Relaxed surfaces of PPd8 (Cmmm)

Miller indices refer to the conventional cell with roughly a = 3.9 Å, b = 17.5 Å, c = 3.9 Å. A slab's termination, or an adsorbate's site, needn't be the most stable one. Unless it was free, the lattice is the bulk crystal's, which may come from another functional.

A (151) slab with O added as an adsorbate (1 O, 4 P and 32 Pd atoms), relaxed in RPBE with the first 18 atoms held:
37
Lattice="5.598 0 0 1.3735 11.4281 0 0 0 21.4047" pbc="T T F"
Pd 1.358 10.48 5.919
Pd 4.14 10.488 5.933
Pd 1.369 1.569 6.072
Pd 4.179 1.552 6.084
Pd 2.767 4.029 6.207
Pd 5.571 4.063 6.215
P 2.754 8.608 6.23
Pd 1.379 6.606 6.367
Pd 4.152 6.615 6.364
Pd 1.345 8.811 8.133
Pd 4.158 8.809 8.138
P 5.56 6.833 8.323
Pd 2.75 11.324 8.301
Pd 5.549 11.325 8.284
Pd 2.77 2.37 8.418
Pd 5.571 2.367 8.41
Pd 1.366 4.89 8.583
Pd 4.164 4.89 8.581
Pd 1.361 7.134 10.272
Pd 4.153 7.128 10.274
Pd 2.751 9.633 10.484
Pd 5.553 9.631 10.475
Pd 2.779 0.642 10.592
Pd 5.578 0.653 10.592
P 2.761 5.17 10.586
Pd 1.385 3.157 10.863
Pd 4.181 3.169 10.863
Pd 1.338 5.497 12.431
Pd 4.133 5.502 12.461
Pd 2.742 7.921 12.668
Pd 5.546 7.94 12.674
P 5.578 3.021 12.778
Pd 4.143 10.309 12.83
Pd 1.354 10.279 12.851
Pd 1.389 1.266 12.982
Pd 4.169 1.261 12.969
O 5.567 4.117 13.885

A (151) slab (4 P and 32 Pd atoms), relaxed in RPBE with the first 18 atoms held:
36
Lattice="5.598 0 0 1.3735 11.4281 0 0 0 21.4047" pbc="T T F"
Pd 1.358 10.48 5.919
Pd 4.14 10.488 5.933
Pd 1.369 1.569 6.072
Pd 4.179 1.552 6.084
Pd 2.767 4.029 6.207
Pd 5.571 4.063 6.215
P 2.754 8.608 6.23
Pd 1.379 6.606 6.367
Pd 4.152 6.615 6.364
Pd 1.345 8.811 8.133
Pd 4.158 8.809 8.138
P 5.56 6.833 8.323
Pd 2.75 11.324 8.301
Pd 5.549 11.325 8.284
Pd 2.77 2.37 8.418
Pd 5.571 2.367 8.41
Pd 1.366 4.89 8.583
Pd 4.164 4.89 8.581
Pd 1.355 7.107 10.321
Pd 4.154 7.104 10.324
Pd 2.751 9.63 10.501
Pd 5.551 9.627 10.49
Pd 2.776 0.668 10.625
Pd 5.575 0.674 10.603
P 2.759 5.157 10.582
Pd 1.383 3.182 10.778
Pd 4.168 3.184 10.766
Pd 1.336 5.383 12.538
Pd 4.162 5.369 12.542
P 5.564 3.381 12.678
Pd 2.746 7.93 12.692
Pd 5.551 7.966 12.695
Pd 1.35 10.423 12.833
Pd 4.141 10.438 12.829
Pd 1.358 1.505 12.991
Pd 4.175 1.503 12.975

A (151) slab with S added as an adsorbate (4 P, 32 Pd and 1 S atoms), relaxed in RPBE with the first 18 atoms held:
37
Lattice="5.598 0 0 1.3735 11.4281 0 0 0 21.4047" pbc="T T F"
Pd 1.358 10.48 5.919
Pd 4.14 10.488 5.933
Pd 1.369 1.569 6.072
Pd 4.179 1.552 6.084
Pd 2.767 4.029 6.207
Pd 5.571 4.063 6.215
P 2.754 8.608 6.23
Pd 1.379 6.606 6.367
Pd 4.152 6.615 6.364
Pd 1.345 8.811 8.133
Pd 4.158 8.809 8.138
P 5.56 6.833 8.323
Pd 2.75 11.324 8.301
Pd 5.549 11.325 8.284
Pd 2.77 2.37 8.418
Pd 5.571 2.367 8.41
Pd 1.366 4.89 8.583
Pd 4.164 4.89 8.581
Pd 1.36 7.107 10.329
Pd 4.151 7.106 10.328
Pd 2.75 9.635 10.537
Pd 5.552 9.622 10.488
Pd 5.584 0.652 10.629
P 2.766 5.143 10.567
Pd 2.779 0.643 10.65
Pd 4.167 3.17 10.75
Pd 1.378 3.166 10.753
Pd 1.36 5.325 12.534
Pd 4.179 5.328 12.531
P 5.572 3.376 12.667
Pd 5.56 7.823 12.744
Pd 2.758 7.861 12.692
Pd 4.115 10.449 12.893
Pd 1.37 10.457 12.921
Pd 4.189 1.539 12.97
Pd 1.395 1.553 12.996
S 5.534 9.415 14.315

A (151) slab with S added as an adsorbate (4 P, 32 Pd and 1 S atoms), relaxed in RPBE with the first 18 atoms held:
37
Lattice="5.598 0 0 1.3735 11.4281 0 0 0 21.4047" pbc="T T F"
Pd 1.358 10.48 5.919
Pd 4.14 10.488 5.933
Pd 1.369 1.569 6.072
Pd 4.179 1.552 6.084
Pd 2.767 4.029 6.207
Pd 5.571 4.063 6.215
P 2.754 8.608 6.23
Pd 1.379 6.606 6.367
Pd 4.152 6.615 6.364
Pd 1.345 8.811 8.133
Pd 4.158 8.809 8.138
P 5.56 6.833 8.323
Pd 2.75 11.324 8.301
Pd 5.549 11.325 8.284
Pd 2.77 2.37 8.418
Pd 5.571 2.367 8.41
Pd 1.366 4.89 8.583
Pd 4.164 4.89 8.581
Pd 1.314 7.12 10.331
Pd 4.131 7.114 10.332
Pd 2.689 9.641 10.505
Pd 5.469 9.631 10.511
Pd 5.521 0.676 10.614
P 2.74 5.161 10.555
Pd 4.186 3.186 10.706
Pd 2.73 0.626 10.77
Pd 1.402 3.17 10.792
Pd 1.291 5.365 12.527
Pd 4.1 5.347 12.551
P 5.493 3.469 12.66
Pd 2.807 7.756 12.689
Pd 5.587 8.001 12.818
Pd 6.23 10.787 12.934
Pd 1.076 1.568 13.029
Pd 3.502 10.429 13.049
Pd 3.847 1.87 13.065
S 1.707 9.172 14.047
